Relaxed structures from a DFT study of Si on C's site near the interface of SiO2 on the polar faces of 4H-SiC

They can include metastable forms and reference structures, such as a clean host or a free molecule. Learned potentials proposed many of the starting structures, and made any amorphous part.

A periodic cell (C181H16O126Si241, charge -2), relaxed in HSE06:
564
Lattice="10.6704 11.089 0 -11.524 11.089 0 -0.8096 0.6209 25.9901" pbc="T T T"
Si 3.156 7.57 0.035
C 3.662 15.738 0.503
C 4.076 4.586 0.554
C 6.221 6.914 0.641
C -7.903 7.644 0.637
C -4.922 6.884 0.711
C -2.825 9.07 0.708
C 8.334 9.06 0.737
C 2.348 10.623 0.735
C -3.536 12.16 0.744
C 7.575 12.187 0.724
C -6.557 12.733 0.661
C 4.538 12.747 0.661
C 0.575 16.412 0.737
C 1.912 2.39 0.799
C -1.056 3.069 0.811
C -4.039 3.919 0.792
C 0.971 5.273 0.82
C -1.876 6.096 0.793
C 0.139 8.321 0.835
C -5.774 9.833 0.8
C 5.365 9.871 0.801
C -8.75 10.584 0.779
C -0.648 11.224 0.778
C 10.461 11.225 0.792
C 1.475 13.512 0.787
C -1.485 14.164 0.806
C -4.467 15.012 0.772
C -2.296 17.174 0.821
C -0.209 19.402 0.826
Si 3.226 14 1.239
Si 2.355 16.955 1.173
Si -5.337 5.148 1.298
Si 2.76 5.782 1.265
Si -3.215 7.344 1.336
Si -6.198 8.103 1.342
Si 4.926 8.115 1.308
Si 1.88 8.866 1.307
Si -4.051 10.354 1.285
Si 7.077 10.366 1.254
Si -7.864 13.987 1.262
Si -5.773 16.27 1.253
Si -3.636 18.433 1.331
Si 0.619 3.575 1.429
Si -2.328 4.347 1.384
Si -9.172 8.84 1.355
Si -1.119 9.528 1.392
Si -7.035 11.064 1.372
Si 4.064 11.059 1.359
Si -10.037 11.768 1.408
Si 1.066 11.781 1.377
Si -4.903 13.298 1.352
Si 6.197 13.288 1.356
Si 0.201 14.696 1.404
Si -2.766 15.434 1.395
Si -0.62 17.695 1.446
Si -1.506 20.613 1.401
Si -1.437 1.39 1.502
Si -0.199 6.605 1.463
Si -1.865 12.474 1.507
C 2.346 16.946 3.13
C 2.768 5.829 3.207
C -3.2 7.335 3.228
C -6.2 8.086 3.226
C 4.91 8.091 3.228
C -9.168 8.82 3.245
C 1.914 8.829 3.236
C -4.048 10.332 3.203
C 7.062 10.335 3.192
C 4.054 11.052 3.245
C -4.91 13.261 3.241
C 6.189 13.257 3.245
C -7.884 13.991 3.19
C 3.214 14.003 3.171
C -5.775 16.227 3.18
C 5.319 16.216 3.201
C -3.626 18.424 3.229
C -1.475 1.402 3.342
C 0.637 3.611 3.303
C -2.339 4.377 3.264
C -0.203 6.587 3.315
C -1.089 9.543 3.275
C -7.042 11.051 3.254
C -10.033 11.767 3.287
C 1.062 11.773 3.264
C -1.904 12.494 3.342
C 0.21 14.717 3.28
C -2.771 15.463 3.269
C -0.625 17.677 3.3
C -1.497 20.628 3.281
Si -3.639 5.61 3.85
Si 4.468 6.364 3.822
Si -4.485 8.586 3.833
Si 6.609 8.59 3.826
Si 3.623 9.314 3.847
Si -6.196 14.503 3.836
Si 4.902 14.488 3.843
Si 1.935 15.227 3.824
Si -4.074 16.705 3.845
Si 4.041 17.442 3.826
Si 0.226 1.903 3.939
Si -2.78 2.649 3.888
Si 2.36 4.128 3.859
Si -0.631 4.858 3.902
Si 1.523 7.091 3.854
Si -1.496 7.82 3.89
Si -7.469 9.322 3.871
Si -10.457 10.038 3.894
Si 0.639 10.038 3.877
Si -2.356 10.768 3.905
Si 8.742 10.766 3.903
Si -5.336 11.538 3.864
Si 5.764 11.529 3.856
Si -8.318 12.28 3.873
Si 2.778 12.278 3.854
Si -0.195 12.997 3.922
Si -3.208 13.741 3.89
Si -1.064 15.95 3.895
Si 1.091 18.174 3.855
Si -1.928 18.908 3.888
C -3.643 5.606 5.746
C -6.63 6.352 5.732
C 4.471 6.355 5.734
C -4.494 8.575 5.736
C 6.609 8.579 5.737
C -6.198 14.484 5.744
C 4.9 14.48 5.747
C 1.931 15.225 5.737
C -4.07 16.698 5.744
C 0.212 1.9 5.812
C 2.354 4.123 5.764
C -0.643 4.857 5.783
C 1.505 7.086 5.756
C -1.503 7.819 5.775
C -7.475 9.313 5.767
C 3.62 9.314 5.756
C -10.46 10.036 5.788
C 0.63 10.044 5.779
C -2.365 10.767 5.785
C 8.738 10.765 5.786
C -5.343 11.518 5.758
C 5.757 11.516 5.754
C -8.326 12.267 5.775
C 2.77 12.272 5.761
C -0.213 12.997 5.797
C -3.215 13.733 5.772
C 7.884 13.731 5.773
C -1.069 15.95 5.774
C 1.082 18.171 5.752
C -1.925 18.906 5.774
Si 0.651 3.633 6.39
Si -2.358 4.369 6.373
Si -5.354 5.118 6.359
Si 2.777 5.853 6.378
Si -0.202 6.589 6.369
Si -3.221 7.336 6.36
Si -6.199 8.074 6.37
Si 4.899 8.079 6.361
Si -9.175 8.805 6.393
Si 1.92 8.81 6.382
Si -1.075 9.543 6.395
Si -4.072 10.288 6.393
Si 7.027 10.286 6.394
Si -7.047 11.034 6.394
Si 4.049 11.032 6.382
Si -10.029 11.763 6.411
Si 1.067 11.766 6.399
Si -1.934 12.496 6.381
Si 9.162 12.491 6.389
Si -4.928 13.24 6.373
Si 6.171 13.233 6.374
Si -7.896 13.988 6.394
Si 3.199 13.989 6.384
Si 0.225 14.728 6.377
Si -2.787 15.463 6.367
Si -5.783 16.214 6.356
Si 2.349 16.94 6.383
Si -0.631 17.678 6.369
Si -3.648 18.429 6.358
Si -1.502 20.629 6.4
C -5.364 5.116 8.245
C -0.206 6.587 8.246
C -3.23 7.336 8.237
C -2.786 15.454 8.248
C -5.789 16.207 8.242
C -0.631 17.678 8.247
C -3.654 18.429 8.237
C 0.649 3.632 8.267
C -2.362 4.361 8.254
C 2.767 5.847 8.279
C -6.203 8.067 8.267
C 4.895 8.073 8.262
C -9.182 8.801 8.284
C 1.915 8.805 8.277
C -1.08 9.541 8.28
C -4.078 10.284 8.286
C 7.021 10.288 8.289
C -7.054 11.024 8.291
C 4.043 11.028 8.284
C -10.038 11.764 8.3
C 1.06 11.766 8.29
C -1.94 12.487 8.254
C 9.154 12.485 8.264
C -4.936 13.221 8.257
C 6.161 13.22 8.261
C -7.9 13.977 8.292
C 3.195 13.981 8.286
C 0.225 14.725 8.257
C 2.34 16.936 8.282
C -1.507 20.63 8.287
Si -1.929 6.118 8.821
Si -1.478 14.2 8.842
Si 6.569 14.949 8.839
Si -4.526 14.952 8.829
Si -2.355 17.211 8.821
Si -1.053 3.109 8.852
Si 1.06 5.352 8.907
Si -4.928 6.833 8.888
Si -7.902 7.569 8.917
Si 3.196 7.572 8.907
Si 0.205 8.306 8.893
Si -2.795 9.049 8.896
Si -5.783 9.785 8.922
Si 5.314 9.79 8.919
Si -8.758 10.527 8.917
Si 2.34 10.529 8.909
Si -11.757 11.271 8.911
Si -0.658 11.271 8.9
Si -3.644 12.012 8.908
Si 7.451 12.011 8.919
Si -6.633 12.744 8.939
Si 4.462 12.744 8.938
Si -9.606 13.495 8.925
Si 1.49 13.496 8.918
Si -7.483 15.703 8.913
Si 3.614 15.701 8.918
Si 0.633 16.442 8.91
Si -5.353 17.927 8.881
Si -0.224 19.395 8.901
Si -3.224 20.142 8.904
C -1.046 3.091 10.711
C -1.935 6.117 10.668
C -1.471 14.182 10.702
C -4.54 14.935 10.679
C 6.553 14.932 10.692
C -2.36 17.211 10.669
C 1.053 5.342 10.814
C -4.933 6.826 10.786
C -7.905 7.566 10.823
C 3.195 7.567 10.811
C 0.194 8.295 10.781
C -2.803 9.042 10.788
C -5.789 9.778 10.827
C 5.309 9.786 10.824
C -8.769 10.524 10.804
C 2.331 10.526 10.797
C -11.766 11.275 10.802
C -0.668 11.274 10.789
C -3.646 12.01 10.817
C 7.45 12.012 10.832
C -9.614 13.499 10.829
C 1.481 13.501 10.821
C -7.484 15.698 10.819
C 3.611 15.698 10.826
C 0.626 16.434 10.821
C -5.356 17.92 10.777
C -0.235 19.386 10.791
C -3.231 20.138 10.801
C -6.641 12.736 10.867
C 4.453 12.74 10.87
Si -2.368 4.351 11.092
Si -2.791 15.443 11.083
Si -5.328 5.089 11.396
Si 2.765 5.844 11.445
Si -0.258 6.56 11.386
Si -3.216 7.295 11.379
Si -9.203 8.799 11.415
Si 1.898 8.799 11.403
Si -1.085 9.541 11.382
Si -4.077 10.277 11.43
Si 7.014 10.283 11.45
Si -10.053 11.765 11.405
Si 1.045 11.765 11.394
Si -1.938 12.512 11.444
Si -4.917 13.252 11.444
Si 0.175 14.71 11.447
Si -5.751 16.182 11.378
Si -0.687 17.652 11.396
Si -3.642 18.389 11.383
Si -1.514 20.632 11.398
Si -1.513 1.424 11.458
Si 0.602 3.621 11.45
Si -6.2 8.053 11.467
Si 4.901 8.06 11.453
Si -7.076 10.995 11.479
Si 4.023 10.999 11.483
Si 6.175 13.247 11.464
Si -7.92 13.989 11.494
Si 3.17 13.99 11.497
Si 2.339 16.932 11.459
C -2.367 4.33 12.816
C -2.79 15.422 12.806
C -1.089 9.55 13.248
C 1.041 11.764 13.245
C -5.286 5.069 13.28
C 2.779 5.854 13.349
C -0.292 6.525 13.282
C -3.203 7.26 13.27
C 1.872 8.791 13.271
C -4.082 10.271 13.314
C 7.005 10.279 13.342
C -10.054 11.765 13.261
C -5.709 16.165 13.254
C -0.721 17.619 13.297
C -3.628 18.353 13.277
C 1.441 19.882 13.285
C -1.517 20.643 13.268
C -1.523 1.445 13.434
C 0.557 3.62 13.397
C -6.19 8.04 13.414
C 4.913 8.049 13.386
C -7.084 10.973 13.402
C 4.013 10.977 13.407
C -1.951 12.532 13.418
C -4.906 13.259 13.375
C 6.185 13.252 13.404
C 0.126 14.709 13.393
C 2.354 16.943 13.369
C -7.943 14.005 13.454
C 3.141 14.006 13.453
Si -0.909 4.787 13.836
Si -3.465 5.429 13.792
Si -1.508 7.807 13.828
Si -1.336 15.876 13.835
Si -3.891 16.52 13.78
Si -2.75 2.875 13.879
Si 4.551 6.294 13.906
Si 1.413 7.07 13.878
Si -4.444 8.516 13.94
Si -10.488 10.044 13.878
Si 0.611 10.041 13.856
Si -2.374 10.763 13.922
Si 8.717 10.766 13.94
Si -3.172 13.964 13.864
Si -6.176 14.5 13.949
Si 0.985 18.158 13.89
Si -1.94 18.901 13.854
Si 0.215 1.87 13.988
Si 2.241 4.188 14.024
Si -6.543 6.28 13.954
Si 6.651 8.518 13.951
Si -7.556 9.206 14.031
Si 3.547 9.207 14.018
Si -5.358 11.508 13.954
Si 5.723 11.508 14.021
Si -8.37 12.232 13.957
Si 2.72 12.23 13.954
Si -0.213 12.956 13.974
Si 4.904 14.488 13.965
Si 1.801 15.278 14.037
C -2.379 4.403 15.132
C -2.809 15.49 15.122
H 1.239 7.148 15.322
H 0.811 18.242 15.334
O 4.8 6.155 15.529
O -1.572 7.927 15.456
O -10.44 10.216 15.521
O 0.651 10.209 15.491
O -2.013 19.029 15.485
O 0.409 1.656 15.648
O 1.977 4.449 15.636
O -6.29 6.113 15.585
O -4.131 8.54 15.566
O 6.961 8.543 15.578
O -7.817 8.923 15.642
O 3.324 8.918 15.621
O -2.379 10.485 15.551
O 8.712 10.494 15.568
O -5.454 11.499 15.569
O 5.579 11.507 15.645
O -8.587 12.116 15.586
O 2.499 12.119 15.579
O -0.025 12.741 15.628
O -5.998 14.717 15.576
O 5.025 14.663 15.598
O 1.507 15.569 15.645
Si -2.637 8.971 16.106
Si -3.081 20.076 16.137
H -2.392 4.441 16.218
Si -10.014 11.636 16.212
Si 1.074 11.623 16.197
H -2.826 15.532 16.206
Si -6.34 16.002 16.501
Si 4.701 15.924 16.557
O 2.426 6.717 17.013
H -0.792 1.69 17.106
Si 2.394 5.116 17.06
Si -8.111 8.238 17.1
Si 3.034 8.223 17.078
Si -5.312 11.815 17.132
H -1.146 12.868 17.086
Si 1.901 16.205 17.094
O 1.954 17.822 17.074
Si 5.689 11.746 17.245
O -4.09 12.853 17.301
O 6.901 12.8 17.43
O -7.652 15.638 17.365
O 3.367 15.625 17.405
O -5.275 16.373 17.648
O -4.906 5.056 17.742
O -2.432 8.863 17.67
O -6.65 12.531 17.704
O -2.87 20.013 17.708
O 4.476 8.135 17.78
O -6.677 8.211 17.811
O -9.902 11.497 17.811
O 1.154 11.471 17.78
O -1.183 1.423 17.945
O 1.955 9.046 17.933
O 5.998 10.318 17.943
O -5.071 10.384 17.865
O 4.354 12.36 17.923
O -1.537 12.676 17.946
O -9.126 9.082 18.035
O 1.516 4.596 18.306
O 0.996 15.676 18.322
Si 8.108 13.166 18.433
Si -2.952 13.282 18.367
O -2.396 3.698 18.511
O -2.854 14.904 18.49
Si -5.598 9.056 18.638
O -2.295 6.4 18.716
Si 5.433 9.016 18.742
O -2.65 17.588 18.751
Si -2.846 7.91 18.902
Si 1.342 10.238 18.864
Si -9.671 10.319 18.928
O -4.452 7.98 18.972
Si -3.233 19.088 18.98
O 6.688 8.056 19.136
Si -6.993 13.287 19.097
O 2.431 13.646 19.234
O -8.556 13.659 19.2
Si -5.697 16.119 19.235
Si 3.941 13.063 19.341
Si 5.355 15.862 19.334
O -0.169 9.936 19.389
O -6.075 14.559 19.371
Si -2.481 4.984 19.495
Si -2.893 16.171 19.503
Si 1.903 3.699 19.612
O 4.937 14.325 19.563
Si 1.376 14.769 19.634
H -6.764 16.999 19.696
O -0.404 21.13 19.656
O -3.413 12.617 19.764
H 4.325 16.792 19.792
O 7.732 12.517 19.864
O 4.587 9.401 20.017
O -6.249 9.553 20.017
O 0.528 3.03 20.118
O 2.265 10.476 20.128
O -8.609 10.638 20.132
O -4.372 16.298 20.144
O -3.948 5.022 20.173
O -2.27 8.584 20.227
O -6.592 12.241 20.247
O 0.003 14.108 20.178
O -2.523 19.706 20.277
O -1.35 4.837 20.631
Si -1.149 9.67 20.638
O 4.068 12.05 20.558
Si -7.07 10.769 20.669
O -1.818 15.942 20.678
Si -1.456 20.775 20.833
O 2.504 4.576 20.858
O 1.963 15.694 20.86
Si 3.781 10.438 21.015
Si -0.483 3.616 21.249
O -1.923 10.98 21.196
Si -2.899 12.265 21.248
Si -1.002 14.691 21.309
O 9.253 10.966 21.375
Si 8.301 12.281 21.353
O 1.016 6.583 21.511
O -1.444 2.451 21.731
O -0.332 8.98 21.825
O -2.03 13.54 21.754
O 0.668 17.761 21.778
O -0.638 20.075 22.044
Si 1.675 5.226 22.107
O 5.118 10.58 22.123
O -6.629 10.731 22.228
O -4.215 12.03 22.175
Si 1.226 16.288 22.178
O 0.446 4.201 22.443
O 7.094 12.265 22.416
Si 0.38 7.715 22.49
O -0.048 15.301 22.489
Si -0.191 18.714 22.763
Si 3.002 9.307 23.044
Si -5.5 11.565 23.064
Si 5.796 11.579 23.131
O 1.679 8.32 23.207
O -1.508 17.878 23.228
O -0.796 6.914 23.319
O 2.472 5.52 23.477
O 2.132 16.493 23.504
O 4.271 8.585 23.83
O 4.716 12.564 23.818
O -6.28 12.736 23.831
O 0.77 19.022 24.035
O -2.114 4.545 24.135
O 2.608 10.473 24.131
O -2.652 15.556 24.125
O -6.012 6.05 24.3
O -7.131 8.245 24.285
O -4.391 8.279 24.315
O -2.382 10.43 24.346
O -4.944 10.677 24.282
O 0.044 11.237 24.343
O -11.045 11.324 24.35
O -1.704 13.144 24.348
O 3.876 14.819 24.266
O -7.394 14.89 24.268
O -6.607 17.269 24.301
O -4.725 19.399 24.3
O -1.306 2.069 24.36
O -8.699 10.153 24.357
O 6.329 10.806 24.448
O -8.855 12.722 24.388
O -2.694 21.463 24.38
Si -1.324 5.958 24.506
O 2.125 12.892 24.457
Si -1.894 16.97 24.499
Si 3.599 5.272 24.636
Si 3.304 16.258 24.606
Si 5.308 7.71 24.71
Si -5.76 7.556 24.837
Si -8.63 8.6 24.78
Si -3.773 9.724 24.844
Si 3.671 13.32 24.759
Si -7.417 13.381 24.764
Si 7.413 9.713 24.878
Si -9.555 11.375 24.929
Si 1.563 11.413 24.871
Si -1.414 11.643 24.905
Si 9.683 11.668 24.919
Si -2.247 3.19 25.063
Si -2.682 14.221 25.074
O 7.034 13.339 25.344
O -0.485 16.766 25.317
O 0.031 5.692 25.378
O -2.411 6.827 25.36
O -4.031 13.239 25.356
O -2.926 17.852 25.378
H 1.013 3.026 25.696
H -4.827 4.516 25.689
H -0.675 8.884 25.732
H -6.613 10.47 25.698
H 4.48 10.48 25.701
H 0.589 14.14 25.684
H -5.243 15.616 25.667
H -1.049 19.984 25.722
